Relaxed crystal structures

CuIn2AsTe2 (I-4m2), relaxed in r2SCANh:
{"group": "I-4m2", "cell": {"a": 4.37, "c": 18.568}, "sites": [["Cu", "2a", 0, 0, 0], ["In", "4e", 0, 0, 0.3306], ["As", "2c", 0, 0.5, 0.25], ["Te", "4f", 0, 0.5, 0.5746]]}
